Relaxed surfaces of Ca3B2N4 (I213)

Miller indices refer to the conventional cell with roughly a = 8.7 Å. A slab's termination, or an adsorbate's site, needn't be the most stable one. Unless it was free, the lattice is the bulk crystal's, which may come from another functional.

A (110) slab (16 B, 24 Ca and 32 N atoms), relaxed in r2SCAN with the first 22 atoms held:
72
Lattice="7.4359 0 0 -2.4786 14.0212 0 0 0 27.1627" pbc="T T F"
N 3.544 1.753 12.064
B 4.889 1.753 12.064
N 6.24 1.753 12.064
N 3.703 5.278 12.099
N -1.414 8.763 12.064
B -0.068 8.763 12.064
N 1.283 8.763 12.064
N -1.254 12.289 12.099
Ca 5.6 6.588 12.795
Ca 0.642 13.599 12.795
Ca 3.121 3.473 13.581
Ca -1.836 10.484 13.581
Ca 6.794 2.175 14.368
Ca 1.836 9.185 14.368
B 4.154 1.233 15.099
N 4.602 2.501 15.099
N 1.225 3.526 15.064
N 6.182 6.97 15.099
B -0.804 8.243 15.099
N -0.355 9.512 15.099
N 3.703 10.536 15.064
N 1.225 13.98 15.099
Ca 4.199 5.48 8.435
Ca -0.441 12.947 8.545
Ca 6.216 1.245 8.617
B 1.215 3.999 8.784
N 0.548 2.81 8.891
N 2.009 5.058 8.926
B 4.255 12.015 9.038
N 4.75 13.295 8.961
N 3.906 0.334 9.079
N 5.609 7.035 9.229
N 3.825 10.783 9.258
Ca 5.564 9.302 9.799
Ca 2.905 2.33 9.886
N -0.289 11.128 9.875
N 4.659 3.877 9.996
B 1.793 13.604 10.143
B -1.059 6.453 10.151
Ca 1.904 10.606 10.541
Ca -0.619 3.655 10.757
Ca 1.809 6.502 11.001
B -0.77 11.678 10.998
B 4.178 4.574 11.051
N -0.359 5.869 11.156
N 2.144 12.863 11.205
Ca 4.351 13.509 11.367
N 6.96 0.471 15.946
Ca 3.105 12.618 15.888
Ca 0.673 5.8 16.049
N 2.153 7.568 16.004
B 1.669 2.869 16.154
B 4.182 9.923 16.165
Ca 1.723 0.021 16.485
Ca 4.33 7.065 16.709
B 6.478 1.113 17.015
B 1.75 8.362 17.017
N 2.091 2.188 17.248
Ca 4.231 3.254 17.274
N 4.647 9.356 17.286
Ca -0.6 10.178 17.34
N 3.662 5.299 18.018
N 1.379 9.23 17.966
N 5.962 1.734 18.105
N -1.199 12.427 18.087
B 2.332 5.255 18.204
N 0.99 5.13 18.256
B 4.922 12.436 18.287
N 3.552 12.395 18.406
Ca 0.498 3.067 18.667
Ca 3.199 10.083 18.818
Ca 4.715 0.033 18.863

A (100) slab (12 B, 18 Ca and 24 N atoms), relaxed in r2SCAN:
54
Lattice="8.5862 0 0 0 8.5862 0 0 0 27.9494" pbc="T T F"
Ca 4.331 1.545 6.891
N 1.921 1.741 7.42
N 6.285 2.432 7.537
B 2.57 1.043 8.337
B 5.589 3.247 8.344
Ca 8.447 2.075 8.489
N 3.607 0.41 8.964
N 4.804 3.955 9.175
Ca 6.453 5.286 9.843
Ca 2.16 7.461 9.82
N 0.577 0.495 10.268
N 7.955 3.619 10.294
Ca 4.254 2.112 10.52
B 1.357 1.291 11.03
B 7.161 2.837 11.051
N 2.156 2.052 11.807
N 6.364 2.065 11.82
Ca 1.044 4.174 11.814
N 2.139 6.329 11.848
N 6.442 6.416 11.874
Ca 7.527 8.555 11.857
B 7.223 5.614 12.631
B 1.361 7.119 12.622
Ca 4.286 6.349 12.929
N 7.995 4.81 13.38
N 0.594 7.908 13.391
Ca 2.147 0.97 13.975
Ca 6.44 3.167 13.975
N 4.884 4.81 14.57
N 3.699 7.908 14.559
Ca 0.007 6.349 15.021
B 5.656 5.614 15.318
B 2.932 7.119 15.327
N 2.137 2.052 16.142
N 6.515 2.065 16.129
Ca 3.249 4.174 16.136
N 2.155 6.329 16.101
N 6.437 6.416 16.075
Ca 5.352 8.555 16.093
B 2.936 1.291 16.919
B 5.719 2.837 16.898
Ca 0.039 2.112 17.429
N 3.716 0.495 17.681
N 4.924 3.619 17.655
Ca 6.426 5.286 18.106
Ca 2.133 7.461 18.13
N 8.076 3.955 18.775
N 0.686 0.41 18.985
Ca 4.432 2.075 19.46
B 1.723 1.043 19.613
B 7.29 3.247 19.606
N 6.594 2.432 20.412
N 2.372 1.741 20.529
Ca 8.548 1.545 21.058

A (110) slab (8 B, 12 Ca and 16 N atoms), relaxed in r2SCAN with the first 14 atoms held:
36
Lattice="7.4359 0 0 -2.4786 7.0106 0 0 0 26.376" pbc="T T F"
B 1.675 2.369 10.996
N -0.355 4.756 11.194
Ca -1.836 6.556 11.277
N 1.225 1.732 12.099
N 4.602 2.757 12.064
B 4.154 4.025 12.064
N 3.703 5.299 12.064
Ca -0.642 3.083 12.795
Ca 3.121 1.785 13.581
Ca 3.121 5.68 14.368
N -1.196 3.505 15.099
N 3.544 3.505 15.099
B 4.889 3.505 15.099
N 1.225 6.99 15.064
Ca 5.503 5.163 7.697
Ca 0.623 2.207 8.398
N -1.428 6.985 8.806
N 6.169 3.474 9.009
B -0.063 6.991 8.972
N 1.24 7.005 9.191
Ca 4.292 2.143 9.858
N 2.102 2.992 9.877
B -0.809 4.115 10.122
Ca 1.842 5.239 10.581
N 4.683 6.564 15.855
Ca -0.612 5.701 16.078
B 4.165 0.63 16.153
Ca -0.611 1.749 16.639
B 4.12 5.93 16.913
N 4.626 1.263 17.242
Ca 3.13 3.084 17.388
N 3.51 5.29 17.906
N 1.251 1.851 18.015
B 1.699 0.609 18.225
N -0.23 6.397 18.297
Ca 1.961 6.622 18.801

A (211) slab (12 B, 18 Ca and 24 N atoms), relaxed in r2SCAN with the first 21 atoms held:
54
Lattice="7.4359 0 0 0 12.1427 0 0 0 25.066" pbc="T T F"
N 4.602 6.941 10.545
Ca 6.794 7.589 11.015
N 1.225 12.107 11.027
N 1.225 6.071 11.088
Ca 3.121 10.625 11.079
Ca 4.315 2.249 11.502
Ca 0.642 3.767 11.47
B 1.675 1.067 11.664
N 4.602 0 12.051
N 2.124 2.166 12.298
Ca 3.121 6.858 12.346
Ca 6.794 11.412 12.378
N 6.182 3.071 12.78
N 3.544 9.107 12.8
B 4.889 9.107 12.8
N 6.24 9.107 12.8
B 4.154 0 13.32
B 6.632 1.968 13.416
N 7.081 0.87 14.051
Ca 1.836 1.518 14.521
N 3.703 6.036 14.532
Ca 0.569 4.672 7.643
Ca 4.433 1.464 7.676
N 6.192 5.998 7.668
N 5.898 0.039 8.146
B 6.606 7.181 8.127
Ca 1.838 8.296 8.122
Ca 5.523 10.02 8.216
N 2.099 6.087 8.542
N 7.07 8.347 8.645
Ca 4.32 5.353 8.881
Ca 0.346 0.755 9.04
N 1.048 2.984 9.109
B 2.393 3.003 9.176
N 3.738 3.036 9.221
N 3.635 9.107 9.279
B 1.668 6.071 9.826
B 4.127 8.024 9.926
N 3.752 0.032 14.6
Ca 5.712 4.616 14.755
Ca 6.612 8.528 15.031
Ca 3.03 9.891 15.054
B 4.104 7.171 15.171
N 7.271 6.173 15.425
Ca 5.64 0.806 15.827
N 4.479 8.291 15.765
N 1.349 3.17 16.044
Ca 2.122 5.289 16.077
N 1.005 9.601 16.122
N 6.132 2.943 16.312
B 0.033 3.061 16.268
B 0.179 6.71 16.569
B 1.063 8.568 16.924
N 0.91 7.331 17.534

A (312) slab (20 B, 30 Ca and 40 N atoms), relaxed in r2SCAN with the first 36 atoms held:
90
Lattice="7.4359 0 0 2.4786 18.5483 0 0 0 27.6947" pbc="T T F"
B 1.675 10.33 11.772
Ca 5.6 18.352 11.816
B 6.632 8.379 12.05
Ca 5.6 3.005 12.092
N 1.283 5.3 12.113
N 6.022 5.3 12.113
B 7.368 5.3 12.113
N 6.182 14.535 12.1
Ca 9.272 16.868 12.134
Ca 8.078 13.089 12.431
B 6.632 15.738 12.516
N 2.124 9.371 12.603
Ca 4.315 10.096 12.942
N 7.081 16.937 12.932
N 2.124 14.763 13.099
N 3.703 17.917 13.234
N 6.182 8.619 13.3
Ca 4.315 14.107 13.558
Ca 5.6 6.428 14.11
B 4.154 16.954 14.067
B 9.111 15.003 14.345
N 6.182 2.611 14.394
Ca 1.836 4.944 14.429
Ca 8.078 9.63 14.387
B 2.411 11.924 14.408
N 3.761 11.924 14.408
N 8.501 11.924 14.408
Ca 0.642 1.165 14.726
B 6.632 3.814 14.811
N 4.602 15.995 14.898
N 7.081 5.013 15.226
Ca 6.794 16.721 15.237
N 2.124 2.84 15.394
N 3.703 5.993 15.528
N 8.661 15.244 15.595
Ca 4.315 2.183 15.852
N 1.199 1.188 7.62
Ca 4.316 3.562 7.632
B 1.625 2.45 7.832
Ca 5.49 18.497 7.921
N 2.15 3.64 8.156
N 4.555 1.459 8.566
N 5.862 4.548 8.892
Ca 6.791 0.824 8.974
B 6.513 3.623 9.59
Ca 3.067 11.707 9.651
N 5.989 17.057 9.7
B 4.121 1.729 9.811
B 7.355 17.172 9.798
Ca 6.816 10.21 9.938
Ca 5.62 14.916 9.944
N 8.662 17.287 9.948
N 3.741 7.94 9.977
Ca 5.566 6.443 10.116
B 4.173 9.156 10.222
N 7.097 2.676 10.369
Ca 1.806 3.525 10.46
N 4.616 10.428 10.513
N 7.083 8.182 10.799
N 8.667 11.296 10.918
N 3.653 1.968 11.052
Ca 1.844 7.446 11.216
B 4.161 5.036 16.359
Ca 7.981 13.051 16.406
N 3.73 0.035 16.608
B 1.64 3.097 16.61
Ca 3.15 16.134 16.582
N 8.647 9.283 16.709
Ca 4.312 11.598 16.739
B 4.901 18.525 16.814
N 3.529 18.456 16.948
B 1.66 10.496 17.086
N 4.601 4.059 17.197
Ca 3.121 7.83 17.165
Ca 6.76 5.047 17.519
N 2.099 11.71 17.478
N 4.695 9.487 17.617
N 6.037 12.848 17.642
N 1.129 3.319 17.852
Ca 7.561 1.394 18.237
Ca 6.833 9.03 18.436
B 6.509 12.047 18.619
Ca 3.057 4.457 18.846
N 6.221 6.799 18.831
B 4.113 9.716 18.82
N 3.561 6.533 19.048
B 4.899 6.691 19.016
N 7.07 11.185 19.481
Ca 1.845 11.402 19.754
N 3.459 9.927 19.949
